Relaxed structures from a DFT study of an O vacancy near the interface of Si4O5N2 on Si(001)

They can include metastable forms and reference structures, such as a clean host or a free molecule. Learned potentials proposed many of the starting structures, and made any amorphous part.

A periodic cell (H12N44O107Si308, charge +1, net moment 1 μB), relaxed in HSE06:
471
Lattice="11.5491 11.5491 0 -11.5491 11.5491 0 -0.5436 -0.5228 28.8671" pbc="T T T"
N 3.722 3.875 0.04
O -0.647 7.251 0.157
O 3.231 11.166 0.239
O -0.617 18.807 0.179
Si 4.317 7.426 0.324
Si 4.781 10.661 0.3
O -11.161 11.409 0.33
O 0.364 11.374 0.338
O -8.248 11.393 0.356
Si -1.28 11.43 0.538
Si 10.295 11.444 0.523
Si -2.242 3.817 0.579
Si -6.607 11.344 0.644
Si -2.263 15.379 0.579
Si -6.932 7.487 0.71
Si 2.2 15.088 0.696
O 5.168 17.507 0.689
Si 2.163 3.673 0.768
Si 5.177 14.582 0.857
Si -6.331 15.159 0.948
Si -2.08 7.448 1.005
Si -2.06 19.008 1.002
Si 2.154 7.635 1.081
Si 1.818 11.334 1.126
Si -9.707 11.398 1.143
Si 2.311 19.116 1.067
O 5.534 6.971 1.296
O -5.939 8.116 1.831
Si -1.984 13.352 1.851
Si 9.576 13.354 1.865
Si -1.997 9.579 1.983
Si 9.584 9.591 1.961
Si 1.743 5.586 2.132
Si -6.068 13.192 2.121
Si 5.454 16.635 2.082
Si 1.807 17.06 2.065
Si -2.169 5.516 2.229
Si -5.976 17.119 2.235
Si -2.171 17.076 2.233
Si 1.862 1.869 2.276
Si -6.008 9.699 2.306
Si 1.881 13.355 2.265
Si 1.792 9.464 2.443
Si 5.573 10.491 2.43
Si 1.828 20.992 2.377
Si 5.537 12.906 2.49
Si 7.624 9.669 3.342
Si -3.967 13.308 3.287
Si -0.175 1.888 3.447
Si -4.158 5.576 3.43
Si -3.932 9.662 3.414
Si 7.666 13.339 3.411
Si -0.172 13.411 3.43
Si -0.146 17.116 3.44
Si -0.19 5.596 3.501
Si 3.649 17.084 3.548
Si -0.192 21.022 3.529
Si 3.641 5.62 3.57
Si -0.235 9.48 3.568
Si -4.064 17.178 3.569
Si -7.855 9.571 3.746
Si 3.731 9.628 3.692
Si -7.83 13.311 3.663
Si 3.657 13.328 3.786
Si -4.054 7.605 4.708
Si 7.517 7.672 4.751
Si -3.969 11.504 4.831
Si -0.194 11.472 4.822
Si 11.381 11.466 4.802
Si -4.026 15.192 4.808
Si 7.541 15.247 4.834
Si -0.181 19.063 4.821
Si -0.169 3.725 4.905
Si -0.209 7.531 4.865
Si 3.729 7.588 4.884
Si 7.626 11.472 4.854
Si -0.161 15.262 4.877
Si 3.709 19.066 4.881
Si 3.711 3.719 4.951
Si 3.675 15.283 5.025
Si 3.623 11.443 5.114
Si -7.885 11.461 5.056
Si -2.105 3.734 6.238
Si -5.903 7.567 6.196
Si -2.159 7.552 6.168
Si 1.748 7.588 6.196
Si 5.654 7.592 6.215
Si -5.883 11.441 6.239
Si 5.673 11.437 6.237
Si 9.509 11.447 6.23
Si -2.083 11.47 6.216
Si -2.108 15.255 6.204
Si -2.114 19.132 6.164
Si 1.746 19.095 6.195
Si 1.757 3.713 6.264
Si 1.649 11.441 6.3
Si -9.86 11.456 6.26
Si -5.898 15.243 6.253
Si 5.655 15.243 6.268
Si 1.72 15.265 6.301
Si -2.114 9.502 7.529
Si 1.724 21.042 7.539
Si -2.084 1.804 7.602
Si 1.735 1.799 7.624
Si -5.896 5.652 7.584
Si -2.113 5.665 7.588
Si 1.765 5.669 7.585
Si -5.924 9.495 7.563
Si 1.702 9.493 7.578
Si 5.628 9.509 7.583
Si 9.474 9.501 7.555
Si -5.921 13.329 7.614
Si 1.721 13.345 7.644
Si 5.635 13.324 7.616
Si -2.087 13.354 7.607
Si -5.893 17.203 7.573
Si -2.122 17.207 7.551
Si 1.738 17.213 7.616
Si -0.171 5.669 8.945
Si 3.707 5.658 8.931
Si -7.892 9.511 8.877
Si -4.012 9.508 8.928
Si -0.202 9.5 8.928
Si 3.654 9.516 8.891
Si 7.553 9.509 8.932
Si -7.865 13.317 8.935
Si 3.685 13.313 8.936
Si 3.701 17.203 8.937
Si -0.162 21.055 8.928
Si -0.171 1.795 8.975
Si -4.01 5.653 8.975
Si -4.012 13.325 8.962
Si -0.181 13.338 8.99
Si 7.544 13.318 8.964
Si -4.005 17.203 8.96
Si -0.199 17.214 8.951
Si -0.159 -0.142 10.329
Si -4.022 3.697 10.286
Si -0.16 3.72 10.297
Si 3.69 3.696 10.266
Si -7.884 7.617 10.267
Si -4.013 7.604 10.298
Si -0.168 7.61 10.298
Si 3.666 7.617 10.269
Si 7.54 7.601 10.294
Si -7.884 11.394 10.292
Si -4.024 11.406 10.335
Si -0.173 11.399 10.335
Si 3.664 11.397 10.301
Si 7.533 11.404 10.34
Si 3.692 15.241 10.268
Si -4.022 15.251 10.282
Si -0.171 15.267 10.304
Si -0.166 19.161 10.295
Si -2.101 3.663 11.615
Si 1.78 3.678 11.641
Si -2.084 7.624 11.642
Si -5.963 7.68 11.618
Si 5.589 7.679 11.616
Si -2.107 15.21 11.62
Si 1.778 15.222 11.638
Si 5.604 15.247 11.632
Si -5.946 15.25 11.629
Si -2.082 19.179 11.639
Si 1.755 7.58 11.668
Si -9.775 11.395 11.698
Si -5.982 11.403 11.67
Si -2.093 11.407 11.694
Si 1.769 11.389 11.699
Si 5.571 11.402 11.673
Si 9.467 11.41 11.692
Si 1.755 19.125 11.665
Si -2.064 5.628 12.841
Si -6.006 5.709 12.842
Si 5.54 5.709 12.841
Si -2.06 17.18 12.838
Si 1.762 5.605 12.966
Si -5.981 13.325 13.015
Si 5.569 13.323 13.018
Si 1.767 17.149 12.96
Si -2.098 1.781 13.053
Si 1.755 1.774 13.061
Si -9.741 9.477 13.085
Si -5.93 9.539 13.117
Si -2.098 9.509 13.084
Si 1.81 9.476 13.092
Si 5.621 9.538 13.118
Si 9.453 9.512 13.083
Si -2.1 13.327 13.055
Si 1.753 13.318 13.059
Si -4.031 5.785 14.033
Si -4.031 17.335 14.025
Si -0.21 5.455 14.244
Si -0.204 16.997 14.237
Si 3.703 5.684 14.305
Si 3.703 17.231 14.301
Si -0.179 1.726 14.433
Si -0.149 9.431 14.401
Si -4.063 13.288 14.373
Si -0.177 13.267 14.434
Si 7.486 13.288 14.375
Si -7.869 13.376 14.433
Si 3.679 13.372 14.433
Si -0.147 20.982 14.398
Si -7.834 9.469 14.526
Si 3.72 9.469 14.532
Si -3.991 9.637 14.516
Si 7.56 9.638 14.517
Si -4.223 3.872 15.276
Si -4.219 15.424 15.27
Si -0.125 7.375 15.528
Si -0.118 18.92 15.514
Si 7.53 7.55 15.572
Si -4.02 7.553 15.578
Si 3.611 3.82 15.739
Si 3.611 15.368 15.735
Si -0.27 3.63 15.822
Si -11.735 11.331 15.799
Si -0.184 11.325 15.805
Si -7.816 11.46 15.806
Si 3.738 11.46 15.813
Si -0.261 15.173 15.816
Si -7.808 7.477 15.861
Si 3.745 7.478 15.868
Si -3.926 11.55 16.046
Si 7.619 11.55 16.051
Si -2.488 3.87 16.739
Si -2.476 15.413 16.725
Si -2.063 18.624 16.743
Si -2.069 7.087 16.765
Si -5.924 16 16.785
Si 5.62 16.001 16.788
Si -5.768 6.802 16.935
Si 5.79 6.798 16.937
Si 1.694 6.881 16.911
Si 1.693 18.428 16.908
Si 1.695 4.384 17.042
Si 1.75 11.75 17.011
Si -9.804 11.754 17.005
H 1.729 13.249 17.005
H -9.821 13.254 16.998
Si 1.702 15.928 17.043
Si -5.969 11.522 17.293
Si 5.577 11.514 17.311
N -2.27 5.437 17.405
N -2.241 16.975 17.395
Si -1.874 11.52 17.467
Si 9.674 11.524 17.46
O -3.246 14.307 17.743
O -3.254 2.765 17.763
O 1.39 7.831 18.222
O -6.175 10.132 18.198
O 5.356 10.118 18.207
O 1.388 19.383 18.215
O -5.496 15.507 18.327
O 6.034 15.5 18.33
N -1.808 7.642 18.404
O -2.095 10.242 18.443
O 9.457 10.236 18.423
N -5.902 12.912 18.396
N 5.652 12.896 18.425
N -1.789 19.187 18.374
O -1.317 1.115 18.532
O 1.957 3.728 18.529
O -5.272 6.991 18.492
O 6.305 6.965 18.491
O -1.307 12.672 18.522
O 1.978 15.262 18.526
Si -4.641 14.15 18.579
Si 6.899 14.153 18.598
Si -1.875 6.018 18.942
Si -1.83 17.567 18.924
Si -9.705 11.509 19.337
Si 1.848 11.504 19.344
Si -2.181 8.949 19.409
Si -2.173 20.487 19.377
O -0.445 5.459 19.454
O -8.122 8.684 19.534
Si -7.119 9.962 19.531
O -0.399 17.021 19.451
O 3.414 8.671 19.573
Si 4.425 9.943 19.551
N 3.561 11.449 19.608
N -7.989 11.465 19.577
Si 1.806 8.373 19.678
Si 1.826 19.929 19.663
Si -7.013 12.893 19.751
Si 4.543 12.871 19.783
N 1.041 1.494 19.931
Si -4.43 7.077 19.875
N 1.047 13.043 19.934
Si -4.39 18.606 19.866
Si -0.681 1.312 20.03
Si 1.907 3.052 20.004
N -3.761 8.675 20.017
N 7.798 8.669 19.991
N -10.352 9.994 20.024
N 1.186 9.993 20.026
Si -0.678 12.874 20.022
Si 1.925 14.594 20.004
N -3.096 5.929 20.116
O -4.128 13.847 20.074
O 7.403 13.869 20.101
N -3.032 17.482 20.111
N -8.075 14.092 20.529
N 3.482 14.075 20.548
O 1.335 7.11 20.674
O -1.181 9.035 20.736
O 1.383 18.662 20.666
O -1.175 20.556 20.7
Si 0.419 5.711 20.807
O -6.15 9.726 20.801
O 5.414 9.706 20.808
O -3.997 11.244 20.846
O 7.55 11.252 20.806
Si 0.473 17.265 20.801
O -1.396 2.471 20.916
H 6.172 6.819 20.922
H -5.431 6.858 20.922
O -0.943 11.542 20.884
O 10.622 11.524 20.893
O -1.39 14.036 20.907
O 1.344 15.855 20.948
O 1.299 4.303 20.952
Si -4.552 9.744 21.077
Si 7.018 9.745 21.051
Si -0.102 10.197 21.147
Si -0.106 21.711 21.134
Si -4.509 12.742 21.217
Si 7.045 12.741 21.229
N -6.189 12.734 21.299
N 5.364 12.723 21.339
Si -2.573 5.638 21.718
Si -2.489 17.193 21.709
N -0.842 5.881 22.01
H -8.671 12.083 22.005
Si -7.687 13.166 22.019
Si 3.867 13.174 22.049
N -0.759 17.422 22.029
H 2.906 12.068 22.072
O -2.918 4.139 22.213
O -2.884 15.711 22.212
Si -2.291 2.657 22.277
Si -2.292 14.215 22.265
O -3.575 13.23 22.443
O 7.994 13.197 22.455
O -3.397 18.238 22.545
O -3.499 6.668 22.563
O -4.28 9.244 22.607
O 7.335 9.264 22.582
O -11.064 10.258 22.644
O 0.544 10.387 22.634
O 5.682 7.397 23.284
Si -4.362 7.795 23.323
Si 7.268 7.805 23.274
O -5.942 7.396 23.402
O -1.375 2.435 23.588
O -7.618 13.553 23.604
O 3.898 13.631 23.617
O -1.4 13.974 23.584
H 1.071 4.579 23.697
Si -0.654 6.138 23.699
H 1.37 16.34 23.714
Si -0.556 17.683 23.725
O -0.787 7.712 24.093
Si -10.543 10.802 24.095
Si 0.99 10.885 24.131
O -0.744 19.256 24.117
N 0.775 5.371 24.25
O 3.238 8.006 24.223
O -8.999 11.315 24.181
H -4.427 15.92 24.348
N 0.881 16.971 24.332
H -4.523 4.375 24.379
O -1.965 5.522 24.447
O -8.331 8.056 24.377
O 2.493 11.49 24.359
O -1.871 17.052 24.457
O 0.105 0.514 24.56
Si 4.723 7.442 24.571
O 0.024 12.07 24.63
Si -6.854 7.487 24.734
Si -8.045 12.494 24.82
Si -1.003 1.625 24.934
N -3.754 7.751 24.928
Si 3.569 12.605 24.87
N -3.698 19.282 24.887
N 0.858 9.444 25.05
Si -1.079 13.196 24.957
N 0.884 21.001 25.134
N -4.469 4.941 25.213
N -4.375 16.483 25.184
O 4.658 5.978 25.276
Si -3.205 6.089 25.324
O 4.935 11.836 25.302
Si -3.117 17.637 25.304
Si 2.15 8.4 25.383
Si -0.668 8.735 25.352
O -6.705 11.809 25.446
O 4.592 17.559 25.436
Si -0.627 20.271 25.378
O -1.784 9.892 25.496
O 9.79 9.865 25.49
Si -9.356 8.468 25.581
O 9.273 12.43 25.606
O -2.355 12.454 25.624
N 5.402 8.525 25.744
Si 1.269 5.466 25.888
N -6.197 8.61 25.862
O -0.44 2.69 26.007
Si 7.089 8.825 25.986
N 7.278 10.549 25.971
O -0.545 14.286 26.015
Si 1.361 17.059 25.989
O 1.738 7.002 26.067
Si -4.52 8.842 26.05
N -4.317 10.576 26.062
O 3.069 13.475 26.138
Si -5.744 16.739 26.146
Si -5.826 5.132 26.231
O 1.818 18.585 26.248
O 2.39 4.356 26.312
Si -2.677 11.012 26.28
Si 8.914 10.999 26.259
O 2.932 9.241 26.51
Si 5.939 11.496 26.541
O 2.474 15.976 26.459
O -0.653 7.893 26.729
O -8.612 9.339 26.709
Si -5.684 11.481 26.681
O -0.619 19.45 26.765
N -2.697 6.17 26.941
N 5.093 15.209 26.874
N -6.479 15.377 26.887
N -2.655 17.742 26.934
N -0.037 5.212 26.988
Si 4.443 9.124 26.954
N 0.001 16.773 27.011
Si 3.408 14.791 27.059
Si -7.114 9.073 27.228
O 6.509 12.843 27.225
O -5.235 12.894 27.346
Si -0.395 3.565 27.363
Si -1.104 6.489 27.417
Si -0.403 15.14 27.372
O -5.242 17.679 27.396
Si -1.061 18.044 27.443
Si 3.508 4.301 27.499
O -5.256 6.019 27.476
O 7.46 8.425 27.519
O -4.108 8.387 27.561
N 5.023 10.55 27.683
N -6.478 10.53 27.912
O -2.359 11.027 27.875
O 9.191 11.015 27.863
Si -3.884 18.398 27.932
O 3.621 5.874 27.961
Si -3.925 6.808 27.958
Si 6.068 14.238 27.959
Si -5.554 14.365 27.98
O -1.731 3.499 28.239
O 0.702 2.885 28.325
O -7.186 7.846 28.263
O 0.705 14.382 28.258
O -1.68 15.146 28.329
O 4.267 8.4 28.501
O -4.131 14.949 28.494
O -4.175 3.394 28.588
H 1.084 7.363 28.593
H 1.264 18.792 28.565
N 3.19 14.424 28.769

A periodic cell (H12N44O107Si308), relaxed in HSE06:
471
Lattice="11.5491 11.5491 0 -11.5491 11.5491 0 -0.5436 -0.5228 28.8671" pbc="T T T"
O -0.638 18.837 0.149
O -0.622 7.26 0.152
O -11.159 11.336 0.327
O 0.382 11.347 0.325
O 3.29 11.305 0.341
O -8.245 11.301 0.354
Si -1.258 11.414 0.523
Si 10.297 11.41 0.516
Si 2.22 3.499 0.578
Si -2.255 3.828 0.584
O 5.117 6.007 0.589
Si 4.931 11.23 0.626
Si -2.24 15.384 0.57
O 5.157 17.569 0.614
Si -6.971 7.528 0.679
Si 4.564 7.524 0.67
Si -6.605 11.233 0.653
Si 2.201 15.108 0.663
Si -6.393 14.806 0.767
Si 5.187 14.834 0.829
Si -2.063 7.435 0.991
Si 2.266 7.573 1.024
Si -2.078 18.985 0.991
Si 2.278 19.12 1.04
Si -9.706 11.331 1.141
Si 1.836 11.34 1.136
Si -1.985 13.336 1.827
Si 9.565 13.328 1.828
O 5.549 8.05 1.856
O -5.996 8.058 1.869
Si 1.81 5.484 1.987
Si -1.992 9.563 1.969
Si 9.55 9.564 1.966
Si -6.114 16.749 2.018
Si 1.799 17.062 2.047
Si -6.065 13.01 2.125
Si 5.481 12.995 2.128
Si 5.469 16.778 2.055
Si -2.178 5.511 2.232
Si -9.698 13.368 2.222
Si 1.842 13.37 2.239
Si -2.162 17.059 2.227
Si -6.016 9.648 2.313
Si 5.528 9.643 2.293
Si 1.811 9.408 2.389
Si 1.815 20.955 2.398
Si -3.969 13.266 3.262
Si 7.579 13.258 3.265
Si -0.183 1.855 3.41
Si -0.136 5.537 3.407
Si -4.159 5.596 3.431
Si -3.929 9.637 3.399
Si 7.612 9.636 3.391
Si -0.191 13.404 3.42
Si -4.171 17.127 3.395
Si -0.146 17.1 3.44
Si 3.637 5.543 3.501
Si -0.212 9.444 3.526
Si 3.651 17.101 3.524
Si -0.215 20.992 3.522
Si -7.846 13.268 3.627
Si 3.702 13.263 3.635
Si 3.684 9.553 3.744
Si -7.863 9.555 3.757
Si -4.05 7.6 4.717
Si 7.491 7.587 4.694
Si -4.053 15.19 4.735
Si 7.498 15.186 4.74
Si -0.188 7.477 4.805
Si -0.185 11.441 4.787
Si 11.367 11.442 4.782
Si -3.967 11.477 4.817
Si 7.58 11.471 4.818
Si -0.195 19.038 4.822
Si -0.168 3.696 4.858
Si 3.693 7.498 4.871
Si -7.852 15.226 4.916
Si -0.17 15.244 4.869
Si 3.702 15.223 4.924
Si 3.697 19.053 4.89
Si -7.906 11.446 5.054
Si 3.642 11.438 5.054
Si -2.136 7.519 6.135
Si -2.15 19.069 6.133
Si -2.132 3.692 6.162
Si 1.746 3.677 6.238
Si 1.734 7.524 6.186
Si 5.637 7.544 6.179
Si -5.908 7.551 6.195
Si -5.89 11.422 6.222
Si -2.073 11.439 6.192
Si 5.657 11.418 6.222
Si 9.478 11.437 6.187
Si -5.906 15.216 6.214
Si -2.137 15.243 6.165
Si 1.748 15.226 6.243
Si 5.646 15.214 6.222
Si 1.733 19.077 6.196
Si -9.881 11.431 6.255
Si 1.668 11.429 6.256
Si -2.128 5.62 7.542
Si -2.101 9.471 7.505
Si 1.71 9.467 7.534
Si 5.618 9.472 7.549
Si 9.443 9.471 7.504
Si -2.13 17.172 7.543
Si 1.711 21.022 7.538
Si 1.723 1.776 7.614
Si -5.9 5.62 7.558
Si 1.746 5.622 7.58
Si -5.93 9.48 7.556
Si -5.923 13.312 7.593
Si -2.096 13.336 7.572
Si 1.724 13.323 7.616
Si 5.626 13.308 7.596
Si 9.455 13.334 7.57
Si -5.901 17.169 7.552
Si 1.746 17.171 7.584
Si -0.194 5.628 8.927
Si 3.699 5.63 8.916
Si -7.899 9.497 8.873
Si -4.006 9.487 8.908
Si -0.19 9.483 8.901
Si 3.65 9.491 8.868
Si 7.54 9.486 8.906
Si -7.869 13.3 8.921
Si -4.013 13.306 8.944
Si 3.68 13.298 8.922
Si 7.538 13.304 8.943
Si -4.016 17.176 8.948
Si -0.195 17.179 8.927
Si 3.699 17.18 8.92
Si -0.193 21.032 8.9
Si -0.185 1.776 8.958
Si -4.013 5.627 8.95
Si -0.186 13.326 8.959
Si -0.174 -0.164 10.31
Si -4.023 3.678 10.274
Si -0.172 3.694 10.294
Si -7.888 7.598 10.255
Si -4.015 7.582 10.28
Si -0.174 7.587 10.27
Si 3.662 7.594 10.253
Si 7.534 7.581 10.279
Si -7.888 11.382 10.286
Si -4.022 11.388 10.32
Si -0.174 11.386 10.311
Si 3.661 11.377 10.283
Si 7.527 11.386 10.319
Si -7.862 15.225 10.261
Si -4.026 15.23 10.275
Si -0.174 15.244 10.294
Si 3.686 15.224 10.261
Si -0.173 19.137 10.271
Si -2.108 3.644 11.615
Si 1.774 3.66 11.635
Si -2.085 7.611 11.628
Si 1.748 7.561 11.65
Si -5.965 7.666 11.607
Si 5.585 7.661 11.607
Si -5.948 15.235 11.628
Si -2.11 15.196 11.616
Si 1.772 15.211 11.633
Si 5.602 15.232 11.624
Si -2.084 19.159 11.627
Si -9.786 11.381 11.686
Si -5.981 11.393 11.662
Si -2.092 11.397 11.683
Si 1.764 11.38 11.684
Si 5.568 11.388 11.66
Si 9.458 11.394 11.682
Si 1.748 19.114 11.654
Si -2.062 5.615 12.835
Si -6.009 5.697 12.836
Si 5.544 5.697 12.845
Si -2.063 17.167 12.839
Si 1.76 5.591 12.959
Si -5.982 13.312 13.018
Si 5.568 13.309 13.014
Si 1.756 17.141 12.959
Si -2.101 1.762 13.056
Si 1.748 1.758 13.06
Si -9.744 9.467 13.082
Si -5.932 9.53 13.112
Si -2.102 9.499 13.077
Si 1.803 9.463 13.076
Si 5.619 9.524 13.11
Si 9.452 9.497 13.077
Si -2.104 13.314 13.055
Si 1.747 13.308 13.055
Si -4.031 5.778 14.024
Si -4.027 17.329 14.038
Si -0.208 5.442 14.245
Si -0.211 16.995 14.249
Si 3.7 5.677 14.303
Si 3.698 17.227 14.297
Si -0.18 1.713 14.444
Si -0.151 9.423 14.395
Si -4.066 13.283 14.383
Si -0.182 13.267 14.437
Si 7.485 13.276 14.378
Si -7.874 13.367 14.436
Si 3.675 13.367 14.429
Si -0.149 20.975 14.402
Si -7.833 9.47 14.53
Si 3.713 9.46 14.521
Si -3.996 9.637 14.518
Si 7.559 9.628 14.515
Si -4.219 3.867 15.272
Si -4.219 15.418 15.288
Si -0.121 7.365 15.525
Si -0.119 18.919 15.532
Si -4.018 7.548 15.569
Si -4.007 19.098 15.586
Si 3.607 3.816 15.743
Si 3.606 15.366 15.735
Si -0.263 3.622 15.834
Si -11.729 11.32 15.817
Si -0.187 11.32 15.801
Si -7.813 11.462 15.825
Si 3.731 11.453 15.806
Si -0.27 15.172 15.834
Si -7.807 7.474 15.861
Si 3.745 7.472 15.867
Si 7.623 11.538 16.059
Si -3.939 11.553 16.068
Si -2.486 3.867 16.74
Si -2.067 7.085 16.761
Si -2.489 15.419 16.76
Si -5.931 16.002 16.793
Si 5.62 16 16.781
Si -2.054 18.64 16.786
Si -5.763 6.801 16.932
Si 5.794 6.803 16.946
Si 1.695 6.877 16.919
Si 1.697 18.436 16.924
Si -9.799 11.746 17.033
Si 1.744 11.744 17.011
H -9.824 13.245 17.021
H 1.725 13.244 17.003
Si 1.705 4.373 17.07
Si 1.7 15.929 17.056
Si -5.983 11.538 17.341
Si 5.572 11.513 17.304
N -2.266 5.435 17.406
N -2.254 16.987 17.422
Si -1.873 11.522 17.468
Si 9.683 11.511 17.486
O -3.257 2.76 17.758
O -3.265 14.321 17.787
O 1.388 7.84 18.22
O -6.206 10.14 18.228
O 5.353 10.119 18.201
O 1.399 19.402 18.227
O -5.524 15.511 18.34
O 6.034 15.5 18.324
N -1.802 7.647 18.397
O -2.084 10.244 18.445
N 5.638 12.898 18.416
N -1.77 19.192 18.426
O -1.31 1.114 18.547
O -5.26 6.997 18.486
O 6.312 6.985 18.498
O 9.484 10.234 18.465
O -1.309 12.67 18.53
N -5.916 12.909 18.473
O 1.982 15.266 18.54
O 1.992 3.718 18.559
Si 6.892 14.148 18.588
Si -4.664 14.164 18.624
Si -1.866 6.025 18.939
Si -1.841 17.565 18.957
Si 1.842 11.504 19.347
Si -2.172 8.952 19.408
Si -9.703 11.515 19.375
Si -2.14 20.497 19.442
O -0.436 5.466 19.454
Si 4.425 9.947 19.546
O -0.412 17.003 19.467
O -8.13 8.688 19.58
O 3.415 8.674 19.564
Si -7.129 9.966 19.576
N 3.556 11.45 19.602
Si 1.808 8.379 19.677
N -7.995 11.469 19.657
Si 1.814 19.937 19.688
Si 4.532 12.874 19.781
Si -4.421 7.092 19.872
Si -7.021 12.892 19.85
N 1.044 13.044 19.937
Si -4.395 18.621 19.885
Si -0.682 1.327 20.048
N 1.042 1.504 19.955
Si 1.917 3.056 20.044
N -3.757 8.694 20.012
N 7.819 8.672 20.028
N 1.188 9.996 20.037
Si -0.679 12.871 20.031
Si 1.921 14.596 20.019
N -3.081 5.952 20.115
N -10.355 10.004 20.061
O -4.161 13.892 20.129
O 7.395 13.859 20.088
N -3.054 17.48 20.134
N -8.083 14.092 20.621
N 3.477 14.073 20.563
O 1.344 7.116 20.671
O -1.175 9.035 20.738
O 1.365 18.662 20.674
Si 0.425 5.723 20.809
O -6.14 9.728 20.828
O 5.416 9.708 20.798
O 7.554 11.249 20.823
O -4.009 11.273 20.837
Si 0.455 17.265 20.817
O -1.152 20.603 20.782
O -1.413 2.498 20.905
H 6.15 6.847 20.926
H -5.424 6.868 20.916
O -0.931 11.543 20.904
O 10.625 11.556 20.936
O -1.399 14.038 20.902
O 1.303 4.316 20.969
O 1.33 15.854 20.963
Si 7.015 9.745 21.074
Si -4.538 9.764 21.08
Si -0.096 10.192 21.168
Si 7.033 12.737 21.222
Si -0.068 21.768 21.214
N 5.356 12.708 21.327
Si -4.511 12.763 21.261
N -6.189 12.752 21.399
Si -2.557 5.666 21.72
Si -2.519 17.208 21.739
N -0.824 5.896 22.015
N -0.785 17.449 22.03
H 2.891 12.066 22.075
Si -7.67 13.213 22.149
Si 3.87 13.156 22.061
O -2.94 4.171 22.194
H -8.624 12.102 22.189
O -2.882 15.715 22.236
Si -2.325 2.686 22.255
Si -2.279 14.222 22.274
O 7.963 13.224 22.445
O -3.551 13.227 22.472
O -3.483 6.7 22.553
O -4.241 9.276 22.608
O 7.296 9.267 22.607
O -3.45 18.248 22.561
O -10.935 10.444 22.691
O 0.545 10.357 22.66
Si -4.342 7.824 23.319
Si 7.22 7.814 23.318
O -5.93 7.448 23.376
O 5.638 7.413 23.366
O -1.438 2.464 23.575
O 3.948 13.583 23.634
O -1.36 13.972 23.57
H 1.222 4.737 23.666
Si -0.618 6.168 23.706
O -7.613 13.713 23.707
H 1.235 16.277 23.742
Si -0.573 17.748 23.717
O -0.78 7.744 24.083
O -0.716 19.333 24.072
Si 1.012 10.864 24.156
Si -10.535 10.972 24.214
H -4.479 4.385 24.344
N 0.82 5.436 24.275
O 3.228 8.057 24.328
H -4.446 15.931 24.315
N 0.868 17.03 24.306
O -1.932 5.538 24.433
O -8.326 8.109 24.358
O 2.506 11.485 24.365
O -1.889 17.126 24.449
O -0.051 0.55 24.634
O -9.109 11.713 24.55
O 0.044 12.062 24.63
Si -6.848 7.525 24.706
Si 4.707 7.485 24.687
Si -1.149 1.673 24.947
N -3.738 7.757 24.92
Si 3.578 12.588 24.907
Si -1.051 13.194 24.949
N -3.727 19.303 24.921
N 0.887 9.448 25.11
Si -8.003 12.832 25.085
N -4.421 16.503 25.145
N 0.892 21.082 25.145
N -4.446 4.961 25.171
Si -3.176 6.099 25.308
Si -3.161 17.65 25.306
O -6.941 6.043 25.391
O 4.612 5.996 25.363
Si -0.642 8.743 25.358
O 4.897 11.803 25.419
Si -0.629 20.334 25.352
Si 2.192 8.439 25.536
O -1.767 9.891 25.492
O 9.779 9.919 25.461
Si -9.356 8.519 25.562
O -6.702 11.955 25.56
O -2.329 12.457 25.616
O 9.132 12.469 25.612
N -6.182 8.631 25.841
N 5.361 8.595 25.827
Si 1.349 5.471 25.915
O -0.631 2.777 25.991
Si -4.501 8.844 26.041
Si 7.038 8.817 26.046
N -4.298 10.57 26.035
O -0.522 14.308 25.982
Si 1.346 17.105 25.963
N 7.249 10.535 26.05
O 3.044 13.516 26.12
Si -5.798 16.665 26.144
O 2.44 4.303 26.242
Si -5.811 5.154 26.178
O 1.844 6.988 26.184
O 1.794 18.637 26.214
Si -2.66 11.014 26.27
Si 8.873 11.01 26.264
O 2.475 16.028 26.395
O -0.612 7.885 26.722
O 2.934 9.307 26.667
O -8.592 9.371 26.689
Si -5.627 11.488 26.702
Si 5.901 11.451 26.66
N -6.421 15.174 26.743
O -0.66 19.465 26.711
Si -8.12 14.681 26.832
N 5.099 15.233 26.804
N -2.659 6.171 26.923
N -2.677 17.711 26.93
N 0.023 5.218 26.998
Si 3.404 14.846 27.012
N -0.003 16.8 26.998
Si -7.096 9.1 27.202
Si 4.436 9.071 27.18
O 6.439 12.832 27.312
Si -0.398 15.159 27.344
Si -0.42 3.595 27.355
O -5.231 6.033 27.426
Si -1.064 6.487 27.416
O -5.013 12.831 27.372
O -5.248 17.538 27.41
Si -1.09 18.064 27.413
O -4.086 8.386 27.548
O 7.427 8.354 27.558
Si -3.897 6.803 27.935
N -6.447 10.53 27.916
N 5.065 10.518 27.879
O -2.344 11.013 27.863
O 9.219 11.015 27.853
Si -5.457 14.301 27.931
Si 6.069 14.296 27.933
Si -3.927 18.32 27.939
O 0.687 2.763 28.174
O 4.385 7.876 28.245
O 0.711 14.398 28.224
O -7.17 7.89 28.253
O -1.681 15.119 28.291
O -1.651 3.631 28.366
O -4.108 3.4 28.476
H 1.22 7.293 28.529
O -4.132 15.007 28.523
N -8.365 14.419 28.589
H 1.216 18.827 28.55
N 3.187 14.541 28.727
